Relaxed structures from a DFT study of atomic H adsorbed on aminated monoclinic HfO2(001), with 3.8 bridging NH2 and 3.8 bridging OH per nm²

They can include metastable forms and reference structures, such as a clean host or a free molecule. Learned potentials proposed many of the starting structures, and made any amorphous part.

A slab (H25Hf32N8O64, net moment 1 μB), relaxed in r2SCAN+rVV10 with the first 40 atoms held:
129
Lattice="10.179 0 0 0 10.3684 0 0 0 29" pbc="T T F"
H 4.284 1.05 5.001
H 9.373 1.047 5
H 4.287 6.232 5
H 9.374 6.232 5.001
H 3.098 2.048 5.49
H 8.188 2.046 5.488
H 3.101 7.231 5.486
H 8.187 7.23 5.488
N 3.767 1.36 5.815
N 8.857 1.359 5.814
N 3.769 6.543 5.813
N 8.856 6.543 5.814
O 4.429 3.962 6.258
O 9.518 3.962 6.258
O 4.428 9.146 6.258
O 9.518 9.146 6.258
H 0.518 0.019 6.366
H 5.608 0.019 6.365
H 0.519 5.203 6.365
H 5.607 5.203 6.369
O 1.145 0.739 6.639
O 6.234 0.739 6.64
O 1.146 5.925 6.638
O 6.234 5.923 6.642
Hf 2.993 4.974 7.156
Hf 8.082 4.974 7.157
Hf 2.992 10.159 7.157
Hf 8.082 10.158 7.157
Hf 5.071 2.413 7.383
Hf 10.161 2.412 7.382
Hf 5.071 7.597 7.383
Hf 10.16 7.596 7.383
O 1.775 3.385 7.637
O 6.864 3.384 7.637
O 1.775 8.568 7.637
O 6.864 8.569 7.637
O 3.574 1.24 8.471
O 8.664 1.239 8.471
O 3.574 6.424 8.47
O 8.663 6.423 8.471
O 4.036 3.899 8.778
O 9.132 3.897 8.773
O 4.038 9.081 8.77
O 9.128 9.079 8.772
O 0.783 1.688 9.322
O 5.871 1.695 9.33
O 0.787 6.868 9.325
O 5.866 6.879 9.333
Hf 2.459 2.781 9.658
Hf 7.555 2.777 9.655
Hf 2.467 7.958 9.657
Hf 7.553 7.958 9.653
Hf 4.7 0.221 10.105
Hf 9.784 0.224 10.104
Hf 4.695 5.407 10.115
Hf 9.797 5.404 10.113
O 1.323 4.298 10.388
O 6.412 4.309 10.354
O 1.315 9.477 10.361
O 6.413 9.489 10.358
O 3.127 1.337 11.042
O 8.216 1.331 11.044
O 8.222 6.516 11.046
O 3.12 6.518 11.076
O 3.624 3.848 11.34
O 8.718 3.838 11.324
O 3.624 9.016 11.317
O 8.709 9.023 11.327
O 0.352 0.881 11.991
O 5.415 0.851 12.018
O 5.428 6.045 12.016
O 0.349 6.064 12.018
Hf 2.068 10.147 12.243
Hf 7.144 4.939 12.26
Hf 2.066 4.954 12.305
Hf 7.137 10.129 12.264
Hf 4.287 2.41 12.719
Hf 9.387 2.397 12.714
Hf 4.284 7.575 12.731
Hf 9.353 7.575 12.71
O 6.006 3.429 12.993
O 0.897 3.473 13.037
O 5.979 8.639 13.02
O 0.862 8.689 13.038
O 2.713 1.268 13.605
O 7.807 1.268 13.604
O 7.787 6.451 13.604
O 2.663 6.469 13.703
O 3.206 3.913 13.928
O 8.285 3.929 13.885
O 3.185 9.13 13.86
O 8.269 9.116 13.903
O 4.973 1.814 14.748
O 10.066 1.791 14.73
O 4.954 7.034 14.744
O 10.043 6.995 14.731
Hf 1.632 8.012 14.914
Hf 1.699 2.743 14.981
Hf 6.793 2.729 14.958
Hf 6.772 7.943 15.001
Hf 3.765 0.205 15.2
Hf 8.846 0.204 15.225
Hf 8.835 5.384 15.212
Hf 3.852 5.405 15.27
O 5.677 4.457 15.573
O 0.492 4.396 15.685
O 0.529 9.645 15.719
O 5.625 9.646 15.684
H 1.091 5.089 16.045
H 6.261 5.162 15.966
H 1.165 10.365 15.999
H 6.247 10.363 15.982
O 2.329 1.183 16.134
O 7.416 1.211 16.136
O 7.424 6.408 16.133
O 2.129 6.387 16.216
N 2.965 3.784 16.547
N 8.057 3.81 16.546
N 3.008 8.925 16.483
N 8.078 9.002 16.565
H 3.666 3.105 16.824
H 3.761 8.288 16.756
H 8.723 3.129 16.89
H 8.731 8.3 16.892
H 2.48 6.562 17.104
H 7.519 4.119 17.348
H 2.556 9.225 17.34
H 2.493 4.036 17.407
H 7.556 9.31 17.377

A slab (H25Hf32N8O64, net moment 1 μB), relaxed in r2SCAN+rVV10 with the first 40 atoms held:
129
Lattice="10.179 0 0 0 10.3684 0 0 0 29" pbc="T T F"
H 4.284 1.05 5.001
H 9.373 1.047 5
H 4.287 6.232 5
H 9.374 6.232 5.001
H 3.098 2.048 5.49
H 8.188 2.046 5.488
H 3.101 7.231 5.486
H 8.187 7.23 5.488
N 3.767 1.36 5.815
N 8.857 1.359 5.814
N 3.769 6.543 5.813
N 8.856 6.543 5.814
O 4.429 3.962 6.258
O 9.518 3.962 6.258
O 4.428 9.146 6.258
O 9.518 9.146 6.258
H 0.518 0.019 6.366
H 5.608 0.019 6.365
H 0.519 5.203 6.365
H 5.607 5.203 6.369
O 1.145 0.739 6.639
O 6.234 0.739 6.64
O 1.146 5.925 6.638
O 6.234 5.923 6.642
Hf 2.993 4.974 7.156
Hf 8.082 4.974 7.157
Hf 2.992 10.159 7.157
Hf 8.082 10.158 7.157
Hf 5.071 2.413 7.383
Hf 10.161 2.412 7.382
Hf 5.071 7.597 7.383
Hf 10.16 7.596 7.383
O 1.775 3.385 7.637
O 6.864 3.384 7.637
O 1.775 8.568 7.637
O 6.864 8.569 7.637
O 3.574 1.24 8.471
O 8.664 1.239 8.471
O 3.574 6.424 8.47
O 8.663 6.423 8.471
O 4.043 3.895 8.771
O 9.133 3.896 8.771
O 4.046 9.083 8.767
O 9.131 9.079 8.784
O 0.779 1.691 9.334
O 5.868 1.696 9.331
O 0.78 6.877 9.328
O 5.868 6.881 9.337
Hf 7.554 2.776 9.65
Hf 2.458 7.97 9.645
Hf 2.463 2.777 9.653
Hf 7.549 7.965 9.665
Hf 4.697 0.223 10.106
Hf 9.781 0.224 10.117
Hf 4.694 5.402 10.105
Hf 9.778 5.413 10.108
O 1.319 4.304 10.366
O 6.412 4.301 10.367
O 1.317 9.495 10.367
O 6.429 9.513 10.362
O 3.133 1.341 11.049
O 3.122 6.522 11.04
O 8.209 1.342 11.057
O 8.214 6.528 11.056
O 3.634 3.838 11.331
O 8.721 3.84 11.33
O 3.623 9.025 11.31
O 8.718 9.035 11.374
O 0.331 0.873 12.029
O 5.428 0.871 12.025
O 5.416 6.039 12.019
O 0.331 6.055 12.013
Hf 2.038 4.934 12.256
Hf 7.138 4.935 12.257
Hf 2.054 10.143 12.258
Hf 7.146 10.149 12.268
Hf 4.277 2.401 12.715
Hf 9.36 2.41 12.713
Hf 4.222 7.559 12.665
Hf 9.379 7.578 12.735
O 0.885 3.453 13.039
O 5.956 8.636 12.963
O 0.891 8.658 13.031
O 5.978 3.463 13.06
O 2.711 1.278 13.627
O 7.791 1.283 13.643
O 7.746 6.442 13.628
O 2.649 6.456 13.611
O 3.166 3.925 13.912
O 8.272 3.956 13.935
O 3.198 9.128 13.897
O 8.246 9.125 14.036
O 4.894 6.98 14.716
O 10.064 6.995 14.725
O 4.986 1.804 14.782
O 10.044 1.813 14.767
Hf 6.649 7.892 14.823
Hf 1.679 2.745 14.977
Hf 6.777 2.771 14.99
Hf 1.692 7.945 14.967
Hf 3.781 0.206 15.223
Hf 8.874 0.256 15.242
Hf 3.691 5.388 15.216
Hf 8.82 5.461 15.238
O 0.479 4.451 15.678
O 5.591 4.483 15.701
O 0.547 9.639 15.697
O 5.718 9.592 15.736
H 1.103 5.166 15.979
H 1.188 10.359 15.97
H 6.314 10.356 15.981
O 2.321 1.189 16.135
H 6.165 5.16 16.101
O 7.429 1.229 16.181
O 2.271 6.398 16.151
O 7.548 6.723 16.197
N 2.946 3.808 16.564
N 8.017 3.903 16.591
N 3.037 8.989 16.553
H 3.605 3.113 16.896
H 8.727 3.252 16.91
H 3.688 8.281 16.872
H 8.329 8.276 17.04
N 8.508 9.279 17.19
H 2.415 4.121 17.368
H 7.482 4.159 17.414
H 2.524 9.298 17.371
H 9.368 9.343 17.727
H 7.749 9.649 17.753

A slab (H25Hf32N8O64, net moment 1 μB), relaxed in r2SCAN+rVV10 with the first 40 atoms held:
129
Lattice="10.179 0 0 0 10.3684 0 0 0 29" pbc="T T F"
H 4.284 1.05 5.001
H 9.373 1.047 5
H 4.287 6.232 5
H 9.374 6.232 5.001
H 3.098 2.048 5.49
H 8.188 2.046 5.488
H 3.101 7.231 5.486
H 8.187 7.23 5.488
N 3.767 1.36 5.815
N 8.857 1.359 5.814
N 3.769 6.543 5.813
N 8.856 6.543 5.814
O 4.429 3.962 6.258
O 9.518 3.962 6.258
O 4.428 9.146 6.258
O 9.518 9.146 6.258
H 0.518 0.019 6.366
H 5.608 0.019 6.365
H 0.519 5.203 6.365
H 5.607 5.203 6.369
O 1.145 0.739 6.639
O 6.234 0.739 6.64
O 1.146 5.925 6.638
O 6.234 5.923 6.642
Hf 2.993 4.974 7.156
Hf 8.082 4.974 7.157
Hf 2.992 10.159 7.157
Hf 8.082 10.158 7.157
Hf 5.071 2.413 7.383
Hf 10.161 2.412 7.382
Hf 5.071 7.597 7.383
Hf 10.16 7.596 7.383
O 1.775 3.385 7.637
O 6.864 3.384 7.637
O 1.775 8.568 7.637
O 6.864 8.569 7.637
O 3.574 1.24 8.471
O 8.664 1.239 8.471
O 3.574 6.424 8.47
O 8.663 6.423 8.471
O 4.037 3.897 8.779
O 9.13 3.897 8.773
O 4.038 9.082 8.774
O 9.128 9.08 8.773
O 0.783 1.69 9.326
O 5.871 1.691 9.329
O 0.783 6.873 9.327
O 5.869 6.877 9.331
Hf 2.462 2.777 9.66
Hf 7.554 2.777 9.655
Hf 2.464 7.96 9.655
Hf 7.554 7.959 9.656
Hf 4.697 0.224 10.109
Hf 9.787 0.222 10.108
Hf 4.698 5.408 10.112
Hf 9.792 5.405 10.111
O 1.325 4.301 10.375
O 6.414 4.307 10.36
O 1.32 9.482 10.367
O 6.408 9.483 10.367
O 3.127 1.336 11.049
O 8.218 1.333 11.044
O 3.127 6.517 11.048
O 8.22 6.516 11.047
O 3.626 3.844 11.347
O 8.717 3.839 11.325
O 3.623 9.022 11.328
O 8.711 9.023 11.329
O 0.344 0.871 12.006
O 5.422 0.86 12.015
O 5.428 6.049 12.019
O 0.344 6.052 12.018
Hf 7.144 4.944 12.266
Hf 2.066 4.956 12.283
Hf 2.057 10.133 12.267
Hf 7.141 10.128 12.267
Hf 4.288 2.4 12.728
Hf 9.38 2.4 12.708
Hf 4.286 7.587 12.72
Hf 9.37 7.58 12.719
O 6.001 3.436 13.001
O 0.902 3.463 13.029
O 5.983 8.646 13.035
O 0.882 8.659 13.033
O 2.701 1.278 13.618
O 7.812 1.269 13.603
O 2.715 6.473 13.614
O 7.791 6.454 13.61
O 3.19 3.945 13.948
O 8.289 3.933 13.892
O 3.186 9.131 13.895
O 8.273 9.117 13.901
O 4.975 1.8 14.74
O 10.066 1.806 14.738
O 10.036 7.004 14.742
O 4.95 7.016 14.765
Hf 6.784 2.739 14.963
Hf 1.669 2.763 14.975
Hf 1.666 7.945 14.974
Hf 6.77 7.935 14.993
Hf 3.75 0.215 15.228
Hf 8.846 0.202 15.222
Hf 8.84 5.391 15.226
Hf 3.76 5.431 15.278
O 5.639 4.428 15.589
O 0.531 4.439 15.699
O 0.531 9.645 15.705
O 5.611 9.635 15.692
H 6.225 5.128 15.97
H 1.15 5.187 15.964
H 1.146 10.357 16.012
H 6.236 10.351 15.984
O 7.419 1.214 16.133
O 2.223 6.393 16.113
O 7.411 6.403 16.138
O 2.345 1.271 16.155
N 2.981 8.995 16.547
N 8.066 3.812 16.551
N 8.074 9 16.556
N 3.013 3.842 16.678
H 8.725 3.118 16.886
H 3.657 8.305 16.857
H 8.732 8.302 16.881
H 3.647 3.121 17.004
H 4.097 5.289 17.333
H 2.395 4.068 17.449
H 7.538 4.122 17.359
H 2.461 9.273 17.372
H 7.556 9.312 17.369
